Relaxed crystal structures

MgPd8H6 (P-1), relaxed in r2SCAN:
{"group": "P-1", "cell": {"a": 4.846, "b": 5.178, "c": 7.354, "alpha": 95.2, "beta": 102.31, "gamma": 117.98}, "sites": [["Mg", "1a", 0, 0, 0], ["Pd", "2i", 0.1251, 0.2279, 0.6746], ["Pd", "2i", 0.2145, 0.4419, 0.3233], ["Pd", "2i", 0.341, 0.6777, 0.9999], ["Pd", "2i", 0.4599, 0.8885, 0.6655], ["H", "2i", 0.0606, 0.8572, 0.5885], ["H", "2i", 0.1921, 0.7387, 0.2175], ["H", "2i", 0.4818, 0.607, 0.7963]]}

MgCo6Ge6 (P6/mmm), relaxed in r2SCAN:
{"group": "P6/mmm", "cell": {"a": 5.017, "c": 7.622}, "sites": [["Mg", "1a", 0, 0, 0], ["Co", "6i", 0.5, 0, 0.2502], ["Ge", "2c", "1/3", "2/3", 0], ["Ge", "2d", "1/3", "2/3", 0.5], ["Ge", "2e", 0, 0, 0.3373]]}

NdMgNi4H4 (Pmn21), relaxed in r2SCAN:
{"group": "Pmn2_1", "cell": {"a": 5.046, "b": 5.436, "c": 7.318}, "sites": [["Nd", "2a", 0, 0.2038, 0], ["Mg", "2a", 0, 0.6857, 0.2218], ["Ni", "2a", 0, 0.053, 0.62], ["Ni", "2a", 0, 0.5072, 0.6022], ["Ni", "4b", 0.2426, 0.2725, 0.379], ["H", "2a", 0, 0.5664, 0.8213], ["H", "2a", 0, 0.7796, 0.5093], ["H", "4b", 0.2517, 0.0132, 0.2553]]}

PrMg2Ni9 (R-3m), relaxed in r2SCAN:
{"group": "R-3m", "cell": {"a": 4.863, "c": 23.447}, "sites": [["Pr", "3a", 0, 0, 0], ["Mg", "6c", 0, 0, 0.1448], ["Ni", "3b", 0, 0, 0.5], ["Ni", "6c", 0, 0, 0.3337], ["Ni", "18h", 0.1653, 0.8347, 0.2483]]}

PrMg2Ni7Al2 (R-3m), relaxed in r2SCAN:
{"group": "R-3m", "cell": {"a": 5.095, "c": 22.649}, "sites": [["Pr", "3a", 0, 0, 0], ["Mg", "6c", 0, 0, 0.1457], ["Ni", "3b", 0, 0, 0.5], ["Al", "6c", 0, 0, 0.3338], ["Ni", "18h", 0.1664, 0.8336, 0.2489]]}
